Relaxed surfaces of Na2Nb3O6 (P63/mcm)

Miller indices refer to the conventional cell with roughly a = 5.1 Å, c = 11.8 Å. A slab's termination, or an adsorbate's site, needn't be the most stable one. Unless it was free, the lattice is the bulk crystal's, which may come from another functional.

A (0001) slab (4 Na, 6 Nb and 12 O atoms), relaxed in RPBE:
22
Lattice="5.1736 0 0 -2.5868 4.4805 0 0 0 26.8394" pbc="T T F"
Na 2.587 1.493 7.659
O 3.436 0.016 9.158
O 0.883 1.497 9.158
O 3.442 2.968 9.158
Nb -0.826 1.483 10.408
Nb 1.715 3.024 10.408
Nb -0.89 4.454 10.408
O 3.419 0.01 11.67
O 0.885 1.514 11.67
O 3.456 2.957 11.67
Na 2.587 1.493 13.414
Na 0 2.987 13.425
O -0.869 1.524 15.17
O 1.701 2.966 15.17
O -0.833 4.471 15.17
Nb 3.476 0.026 16.431
Nb 0.871 1.457 16.431
Nb 3.413 2.997 16.431
O -0.855 1.513 17.681
O 1.704 2.984 17.681
O -0.849 4.464 17.681
Na 0 2.987 19.181

A (0001) slab with OH added as an adsorbate (1 H, 12 Na, 18 Nb and 37 O atoms), relaxed in RPBE with the first 36 atoms held:
68
Lattice="0 8.961 0 -7.7604 4.4805 0 0 0 26.8394" pbc="T T F"
Na -2.587 1.493 6.409
Na -5.174 5.974 6.409
Na 0 5.974 6.409
O -1.732 2.968 7.908
O -4.324 4.497 7.908
O -6.878 5.977 7.908
O -1.704 5.977 7.908
O -4.319 7.448 7.908
O -6.911 8.977 7.908
O -1.738 8.977 7.908
O -4.291 10.458 7.908
O -6.906 11.929 7.908
Nb -0.826 1.483 9.158
Nb -3.458 3.024 9.158
Nb -6.063 4.454 9.158
Nb -0.89 4.454 9.158
Nb -3.413 5.964 9.158
Nb -6.045 7.504 9.158
Nb -0.871 7.504 9.158
Nb -3.476 8.935 9.158
Nb -5.999 10.444 9.158
O -1.718 2.957 10.42
O -4.341 4.49 10.42
O -6.875 5.995 10.42
O -1.701 5.995 10.42
O -4.305 7.437 10.42
O -6.928 8.971 10.42
O -1.754 8.971 10.42
O -4.288 10.475 10.42
O -6.892 11.918 10.42
Na -2.587 1.493 12.164
Na -5.174 2.987 12.175
Na 0 2.987 12.175
Na -5.174 5.974 12.164
Na 0 5.974 12.164
Na -2.587 7.467 12.175
O -0.87 1.506 13.921
O -3.472 2.949 13.899
O -6.023 4.48 13.921
O -0.819 4.48 13.9
O -3.472 6.012 13.899
O -6.054 7.44 13.931
O -0.871 7.455 13.921
O -3.418 8.96 13.931
O -6.052 10.483 13.931
Nb -1.742 3.013 15.138
Nb -4.282 4.482 15.138
Nb -1.739 5.947 15.138
Nb -6.906 5.959 15.203
Nb -4.331 7.496 15.206
Nb -6.865 8.963 15.206
Nb -1.709 8.963 15.203
Nb -4.328 10.424 15.206
Nb -6.909 11.961 15.203
O -0.883 1.53 16.41
O -3.437 3.011 16.411
O -5.995 4.48 16.41
O -0.891 4.48 16.411
O -3.436 5.951 16.411
O -6.052 7.445 16.403
O -0.885 7.432 16.41
O -3.423 8.959 16.403
O -6.049 10.479 16.403
Na -1.603 2.859 18.196
Na -4.488 4.437 18.196
Na -1.679 6.147 18.196
O -2.59 4.481 19.474
H -2.59 4.481 20.441

A (0001) slab with OH added as an adsorbate (1 H, 12 Na, 18 Nb and 37 O atoms), relaxed in RPBE with the first 36 atoms held:
68
Lattice="0 8.961 0 -7.7604 4.4805 0 0 0 26.8394" pbc="T T F"
Na -2.587 1.493 6.409
Na -5.174 5.974 6.409
Na 0 5.974 6.409
O -1.732 2.968 7.908
O -4.324 4.497 7.908
O -6.878 5.977 7.908
O -1.704 5.977 7.908
O -4.319 7.448 7.908
O -6.911 8.977 7.908
O -1.738 8.977 7.908
O -4.291 10.458 7.908
O -6.906 11.929 7.908
Nb -0.826 1.483 9.158
Nb -3.458 3.024 9.158
Nb -6.063 4.454 9.158
Nb -0.89 4.454 9.158
Nb -3.413 5.964 9.158
Nb -6.045 7.504 9.158
Nb -0.871 7.504 9.158
Nb -3.476 8.935 9.158
Nb -5.999 10.444 9.158
O -1.718 2.957 10.42
O -4.341 4.49 10.42
O -6.875 5.995 10.42
O -1.701 5.995 10.42
O -4.305 7.437 10.42
O -6.928 8.971 10.42
O -1.754 8.971 10.42
O -4.288 10.475 10.42
O -6.892 11.918 10.42
Na -2.587 1.493 12.164
Na -5.174 2.987 12.175
Na 0 2.987 12.175
Na -5.174 5.974 12.164
Na 0 5.974 12.164
Na -2.587 7.467 12.175
O -0.868 1.521 13.929
O -3.468 2.949 13.912
O -6.017 4.465 13.909
O -0.826 4.47 13.911
O -3.449 6.013 13.896
O -6.057 7.446 13.911
O -0.879 7.451 13.934
O -3.409 8.957 13.936
O -6.035 10.494 13.923
Nb -4.28 4.501 15.136
Nb -1.763 3.002 15.177
Nb -6.882 5.932 15.177
Nb -1.712 5.937 15.177
Nb -4.343 7.481 15.177
Nb -6.86 8.995 15.172
Nb -1.693 8.984 15.205
Nb -4.305 10.415 15.213
Nb -6.929 11.955 15.212
O -0.837 1.536 16.423
O -3.465 3.021 16.402
O -5.985 4.482 16.4
O -0.843 4.452 16.406
O -3.45 5.974 16.39
O -6.064 7.457 16.405
O -0.901 7.456 16.422
O -3.425 8.923 16.422
O -6.03 10.466 16.394
Na -7.715 7.537 18.02
Na -4.324 4.46 18.247
Na -2.653 7.344 18.201
O -3.49 5.906 19.673
H -3.485 5.931 20.639

A (0001) slab (12 Na, 18 Nb and 36 O atoms), relaxed in RPBE with the first 36 atoms held:
66
Lattice="0 8.961 0 -7.7604 4.4805 0 0 0 26.8394" pbc="T T F"
Na -2.587 1.493 6.409
Na -5.174 5.974 6.409
Na 0 5.974 6.409
O -1.732 2.968 7.908
O -4.324 4.497 7.908
O -6.878 5.977 7.908
O -1.704 5.977 7.908
O -4.319 7.448 7.908
O -6.911 8.977 7.908
O -1.738 8.977 7.908
O -4.291 10.458 7.908
O -6.906 11.929 7.908
Nb -0.826 1.483 9.158
Nb -3.458 3.024 9.158
Nb -6.063 4.454 9.158
Nb -0.89 4.454 9.158
Nb -3.413 5.964 9.158
Nb -6.045 7.504 9.158
Nb -0.871 7.504 9.158
Nb -3.476 8.935 9.158
Nb -5.999 10.444 9.158
O -1.718 2.957 10.42
O -4.341 4.49 10.42
O -6.875 5.995 10.42
O -1.701 5.995 10.42
O -4.305 7.437 10.42
O -6.928 8.971 10.42
O -1.754 8.971 10.42
O -4.288 10.475 10.42
O -6.892 11.918 10.42
Na -2.587 1.493 12.164
Na -5.174 2.987 12.175
Na 0 2.987 12.175
Na -5.174 5.974 12.164
Na 0 5.974 12.164
Na -2.587 7.467 12.175
O -0.867 1.524 13.918
O -3.472 2.965 13.918
O -6.005 4.47 13.918
O -0.831 4.47 13.918
O -3.455 6.005 13.918
O -6.059 7.447 13.919
O -0.885 7.446 13.918
O -3.418 8.95 13.919
O -6.041 10.486 13.919
Nb -1.762 2.997 15.179
Nb -4.282 4.508 15.179
Nb -6.887 5.935 15.18
Nb -1.713 5.935 15.179
Nb -4.349 7.478 15.18
Nb -6.869 8.989 15.18
Nb -1.695 8.989 15.18
Nb -4.3 10.416 15.18
Nb -6.935 11.958 15.18
O -0.854 1.513 16.429
O -3.469 2.984 16.429
O -6.021 4.464 16.429
O -0.849 4.464 16.429
O -3.44 5.993 16.429
O -6.057 7.464 16.43
O -0.882 7.464 16.429
O -3.434 8.943 16.43
O -6.026 10.475 16.43
Na -5.169 2.99 17.928
Na -0.003 2.988 17.928
Na -2.585 7.463 17.928
